Relaxed crystal structures

HoNi5Zn7 (Imm2), relaxed in r2SCAN:
{"group": "Imm2", "cell": {"a": 4.943, "b": 8.414, "c": 8.349}, "sites": [["Ho", "2a", 0, 0, 0], ["Ni", "2b", 0, 0.5, 0.2945], ["Ni", "8e", 0.2485, 0.2493, 0.7701], ["Zn", "2a", 0, 0, 0.3512], ["Zn", "2a", 0, 0, 0.6662], ["Zn", "2b", 0, 0.5, 0.7447], ["Zn", "4d", 0, 0.2857, 0.5166], ["Zn", "4d", 0, 0.3467, 0.0281]]}

WNi6Zn (P4/mmm), relaxed in r2SCAN:
{"group": "P4/mmm", "cell": {"a": 3.574, "c": 7.056}, "sites": [["W", "1a", 0, 0, 0], ["Ni", "1c", 0.5, 0.5, 0], ["Ni", "1d", 0.5, 0.5, 0.5], ["Ni", "4i", 0, 0.5, 0.2481], ["Zn", "1b", 0, 0, 0.5]]}

WNi6Zn (Cmmm), relaxed in r2SCAN:
{"group": "Cmmm", "cell": {"a": 5.072, "b": 7.102, "c": 5.025}, "sites": [["W", "2a", 0, 0, 0], ["Zn", "2c", 0.5, 0, 0.5], ["Ni", "2b", 0.5, 0, 0], ["Ni", "2d", 0, 0, 0.5], ["Ni", "8m", 0.25, 0.25, 0.2508]]}

TiNi6Zn (Cmmm), relaxed in r2SCAN:
{"group": "Cmmm", "cell": {"a": 5.071, "b": 7.035, "c": 5.053}, "sites": [["Ti", "2a", 0, 0, 0], ["Zn", "2c", 0.5, 0, 0.5], ["Ni", "2b", 0.5, 0, 0], ["Ni", "2d", 0, 0, 0.5], ["Ni", "8m", 0.25, 0.25, 0.2522]]}

CrNi12Zn3 (P4/mmm), relaxed in r2SCAN:
{"group": "P4/mmm", "cell": {"a": 3.524, "c": 14.147}, "sites": [["Cr", "1a", 0, 0, 0], ["Ni", "1c", 0.5, 0.5, 0], ["Ni", "1d", 0.5, 0.5, 0.5], ["Ni", "2h", 0.5, 0.5, 0.2491], ["Ni", "4i", 0, 0.5, 0.1234], ["Ni", "4i", 0, 0.5, 0.3744], ["Zn", "1b", 0, 0, 0.5], ["Zn", "2g", 0, 0, 0.2503]]}

SmNi3Zn9 (C2/m), relaxed in r2SCAN:
{"group": "C2/m", "cell": {"a": 4.933, "b": 12.28, "c": 6.547, "beta": 111.47}, "sites": [["Sm", "2a", 0, 0, 0], ["Ni", "2c", 0, 0, 0.5], ["Ni", "4e", 0.25, 0.25, 0], ["Zn", "2d", 0, 0.5, 0.5], ["Zn", "8j", 0.1122, 0.3856, 0.2199], ["Zn", "8j", 0.1556, 0.1771, 0.3405]]}

HoNi4Zn8 (I4/mmm), relaxed in r2SCAN:
{"group": "I4/mmm", "cell": {"a": 8.44, "c": 4.979}, "sites": [["Ho", "2a", 0, 0, 0], ["Ni", "8f", 0.25, 0.25, 0.25], ["Zn", "8i", 0.3428, 0, 0], ["Zn", "8j", 0.2767, 0.5, 0]]}

ScNiZn (Pnma), relaxed in r2SCAN:
{"group": "Pnma", "cell": {"a": 6.296, "b": 3.812, "c": 7.637}, "sites": [["Sc", "4c", 0.0419, 0.25, 0.6803], ["Zn", "4c", 0.1383, 0.25, 0.0573], ["Ni", "4c", 0.751, 0.25, 0.1315]]}
